Relaxed structures from a DFT study of OH adsorbed on Si-terminated C54-TiSi2(111)

They can include metastable forms and reference structures, such as a clean host or a free molecule. Learned potentials proposed many of the starting structures, and made any amorphous part.

A slab (HOSi48Ti24), relaxed in rev-vdW-DF2 with the first 30 atoms held:
74
Lattice="11.8869 0 0 -3.2621 11.4608 0 0 0 22.5" pbc="T T F"
Si 0.07 2.651 6
Si 6.014 2.651 6
Si 2.945 6.471 6
Si 8.889 6.471 6
Si -0.123 10.292 6
Si 5.82 10.292 6
Si 3.042 1.896 6.934
Si 8.986 1.896 6.934
Si -0.026 5.716 6.934
Si 5.917 5.716 6.934
Si 2.849 9.536 6.934
Si 8.792 9.536 6.934
Ti 5.072 0.384 7.256
Ti 11.016 0.384 7.256
Ti 2.004 4.204 7.256
Ti 7.947 4.204 7.256
Ti -1.065 8.024 7.256
Ti 4.879 8.024 7.256
Ti -0.968 3.448 8.19
Ti 4.975 3.448 8.19
Ti 1.907 7.269 8.19
Ti 7.85 7.269 8.19
Ti -1.162 11.089 8.19
Ti 4.782 11.089 8.19
Si 1.062 1.936 8.512
Si 7.005 1.936 8.512
Si 3.937 5.757 8.512
Si 9.88 5.757 8.512
Si 0.868 9.577 8.512
Si 6.812 9.577 8.512
Si 3.996 1.202 9.45
Si 9.947 1.215 9.456
Si 0.927 5.025 9.461
Si 6.873 5.04 9.455
Si -2.141 8.841 9.455
Si 3.8 8.851 9.455
Si 2.921 3.445 9.722
Si 8.861 3.454 9.739
Si -0.147 7.269 9.729
Si 5.792 7.278 9.721
Si 2.717 11.098 9.721
Si 8.676 11.089 9.733
Si -0.039 2.701 10.548
Si 2.809 6.525 10.534
Si 8.763 6.499 10.543
Si 5.71 10.336 10.542
Si 5.904 2.745 10.582
Si -0.256 10.33 10.554
Ti 2.011 1.187 11.129
Ti 7.938 1.19 11.12
Ti -1.081 4.998 11.136
Ti 4.839 5.03 11.076
Ti 1.794 8.818 11.124
Ti 7.748 8.818 11.121
Ti 4.926 0.396 11.912
Ti 10.886 0.435 11.9
Ti 1.894 4.248 11.902
Ti 7.808 4.266 11.938
Ti -1.202 8.08 11.893
Ti 4.738 8.077 11.892
Si 9.785 2.732 12.23
Si 3.932 2.766 12.229
Si 6.693 6.567 12.237
Si 3.641 10.354 12.211
Si 0.755 6.555 12.252
Si -2.306 10.386 12.259
Si 6.292 2.266 12.918
Si 0.23 2.587 12.908
Si 3.093 6.418 12.892
Si 9.027 6.463 12.903
Si 0.026 10.222 12.925
Si 5.969 10.231 12.907
O 6.951 3.535 13.895
H 6.308 4.142 14.314

A slab (HOSi48Ti24), relaxed in rev-vdW-DF2 with the first 30 atoms held:
74
Lattice="11.8869 0 0 -3.2621 11.4608 0 0 0 22.5" pbc="T T F"
Si 0.07 2.651 6
Si 6.014 2.651 6
Si 2.945 6.471 6
Si 8.889 6.471 6
Si -0.123 10.292 6
Si 5.82 10.292 6
Si 3.042 1.896 6.934
Si 8.986 1.896 6.934
Si -0.026 5.716 6.934
Si 5.917 5.716 6.934
Si 2.849 9.536 6.934
Si 8.792 9.536 6.934
Ti 5.072 0.384 7.256
Ti 11.016 0.384 7.256
Ti 2.004 4.204 7.256
Ti 7.947 4.204 7.256
Ti -1.065 8.024 7.256
Ti 4.879 8.024 7.256
Ti -0.968 3.448 8.19
Ti 4.975 3.448 8.19
Ti 1.907 7.269 8.19
Ti 7.85 7.269 8.19
Ti -1.162 11.089 8.19
Ti 4.782 11.089 8.19
Si 1.062 1.936 8.512
Si 7.005 1.936 8.512
Si 3.937 5.757 8.512
Si 9.88 5.757 8.512
Si 0.868 9.577 8.512
Si 6.812 9.577 8.512
Si 3.998 1.214 9.45
Si 9.929 1.228 9.451
Si 0.926 5.028 9.457
Si 6.868 5.034 9.456
Si -2.142 8.853 9.47
Si 3.799 8.856 9.454
Si 2.92 3.455 9.728
Si 8.859 3.463 9.735
Si -0.148 7.275 9.735
Si 5.786 7.269 9.723
Si 2.736 11.103 9.736
Si 8.642 11.106 9.757
Si -0.051 2.679 10.527
Si 5.899 2.704 10.539
Si 2.821 6.52 10.536
Si 8.768 6.517 10.538
Si -0.204 10.354 10.505
Si 5.714 10.358 10.522
Ti 2.013 1.179 11.125
Ti 7.936 1.182 11.137
Ti -1.078 4.997 11.138
Ti 4.863 5.006 11.119
Ti 1.798 8.823 11.127
Ti 7.732 8.818 11.111
Ti 4.924 0.467 11.881
Ti 1.879 4.285 11.884
Ti 7.784 4.278 11.894
Ti -1.206 8.082 11.903
Ti 4.719 8.088 11.883
Ti 10.852 0.466 11.975
Si 3.8 2.759 12.268
Si 9.715 2.757 12.272
Si 0.738 6.563 12.252
Si 6.675 6.58 12.254
Si 3.573 10.387 12.275
Si -2.359 10.349 12.374
Si 6.133 2.619 12.9
Si 0.14 2.736 12.872
Si 3.073 6.437 12.899
Si 9.01 6.434 12.896
Si 0.005 10.246 12.854
Si 5.883 10.238 12.874
O 8.723 11.031 13.782
H 0.628 0.242 14.253

A slab (HOSi48Ti24), relaxed in rev-vdW-DF2 with the first 30 atoms held:
74
Lattice="11.8869 0 0 -3.2621 11.4608 0 0 0 22.5" pbc="T T F"
Si 0.07 2.651 6
Si 6.014 2.651 6
Si 2.945 6.471 6
Si 8.889 6.471 6
Si -0.123 10.292 6
Si 5.82 10.292 6
Si 3.042 1.896 6.934
Si 8.986 1.896 6.934
Si -0.026 5.716 6.934
Si 5.917 5.716 6.934
Si 2.849 9.536 6.934
Si 8.792 9.536 6.934
Ti 5.072 0.384 7.256
Ti 11.016 0.384 7.256
Ti 2.004 4.204 7.256
Ti 7.947 4.204 7.256
Ti -1.065 8.024 7.256
Ti 4.879 8.024 7.256
Ti -0.968 3.448 8.19
Ti 4.975 3.448 8.19
Ti 1.907 7.269 8.19
Ti 7.85 7.269 8.19
Ti -1.162 11.089 8.19
Ti 4.782 11.089 8.19
Si 1.062 1.936 8.512
Si 7.005 1.936 8.512
Si 3.937 5.757 8.512
Si 9.88 5.757 8.512
Si 0.868 9.577 8.512
Si 6.812 9.577 8.512
Si 4.001 1.21 9.453
Si 9.944 1.212 9.463
Si 0.933 5.029 9.46
Si 6.864 5.026 9.454
Si -2.137 8.847 9.461
Si 3.808 8.853 9.459
Si 2.927 3.453 9.726
Si 8.862 3.452 9.735
Si -0.145 7.271 9.737
Si 5.798 7.275 9.734
Si 2.729 11.093 9.729
Si 8.674 11.09 9.736
Si -0.042 2.7 10.54
Si 2.832 6.526 10.539
Si 8.768 6.519 10.538
Si -0.242 10.342 10.545
Si 5.7 10.349 10.542
Si 5.879 2.706 10.584
Ti 2.008 1.194 11.131
Ti 7.933 1.198 11.149
Ti -1.069 5 11.129
Ti 4.868 5.009 11.107
Ti 1.802 8.821 11.13
Ti 7.744 8.824 11.129
Ti 4.933 0.441 11.882
Ti 10.881 0.444 11.902
Ti 1.896 4.245 11.905
Ti 7.769 4.231 11.903
Ti -1.203 8.079 11.906
Ti 4.739 8.091 11.901
Si 9.763 2.749 12.261
Si 3.956 2.757 12.263
Si 0.757 6.553 12.253
Si 6.685 6.557 12.261
Si -2.311 10.391 12.259
Si 3.624 10.393 12.26
Si 0.211 2.604 12.897
Si 3.093 6.414 12.898
Si 9.016 6.401 12.893
Si 0.024 10.243 12.907
Si 5.961 10.241 12.901
Si 6.264 2.458 13.129
O 6.512 2.296 14.776
H 5.891 1.726 15.262

A slab (HOSi48Ti24), relaxed in rev-vdW-DF2 with the first 30 atoms held:
74
Lattice="11.8869 0 0 -3.2621 11.4608 0 0 0 22.5" pbc="T T F"
Si 0.07 2.651 6
Si 6.014 2.651 6
Si 2.945 6.471 6
Si 8.889 6.471 6
Si -0.123 10.292 6
Si 5.82 10.292 6
Si 3.042 1.896 6.934
Si 8.986 1.896 6.934
Si -0.026 5.716 6.934
Si 5.917 5.716 6.934
Si 2.849 9.536 6.934
Si 8.792 9.536 6.934
Ti 5.072 0.384 7.256
Ti 11.016 0.384 7.256
Ti 2.004 4.204 7.256
Ti 7.947 4.204 7.256
Ti -1.065 8.024 7.256
Ti 4.879 8.024 7.256
Ti -0.968 3.448 8.19
Ti 4.975 3.448 8.19
Ti 1.907 7.269 8.19
Ti 7.85 7.269 8.19
Ti -1.162 11.089 8.19
Ti 4.782 11.089 8.19
Si 1.062 1.936 8.512
Si 7.005 1.936 8.512
Si 3.937 5.757 8.512
Si 9.88 5.757 8.512
Si 0.868 9.577 8.512
Si 6.812 9.577 8.512
Si 3.791 8.867 9.45
Si 3.994 1.213 9.457
Si 9.936 1.208 9.456
Si 0.924 5.035 9.454
Si 6.874 5.033 9.467
Si -2.139 8.854 9.451
Si 2.911 3.447 9.725
Si 8.863 3.454 9.735
Si -0.138 7.282 9.738
Si 2.722 11.102 9.736
Si 8.67 11.096 9.729
Si 5.76 7.28 9.75
Si -0.054 2.696 10.535
Si 5.894 2.696 10.536
Si 2.844 6.531 10.521
Si 8.812 6.533 10.506
Si -0.237 10.343 10.539
Si 5.694 10.323 10.529
Ti 1.99 1.185 11.119
Ti 7.933 1.179 11.132
Ti -1.076 4.997 11.12
Ti 4.861 4.992 11.104
Ti 1.804 8.818 11.142
Ti 7.76 8.818 11.133
Ti 4.916 0.455 11.896
Ti 10.885 0.462 11.885
Ti 1.844 4.269 11.883
Ti 7.803 4.272 11.903
Ti -1.216 8.111 11.88
Ti 4.709 8.097 11.974
Si 9.743 2.743 12.254
Si 3.8 2.759 12.254
Si 0.674 6.56 12.285
Si -2.337 10.402 12.268
Si 3.594 10.396 12.276
Si 6.674 6.554 12.36
Si 0.194 2.617 12.896
Si 6.137 2.617 12.893
Si 2.968 6.446 12.873
Si 9.032 6.423 12.857
Si -0.004 10.261 12.899
Si 5.915 10.337 12.875
O 5.901 7.28 13.765
H 5.383 6.651 14.303
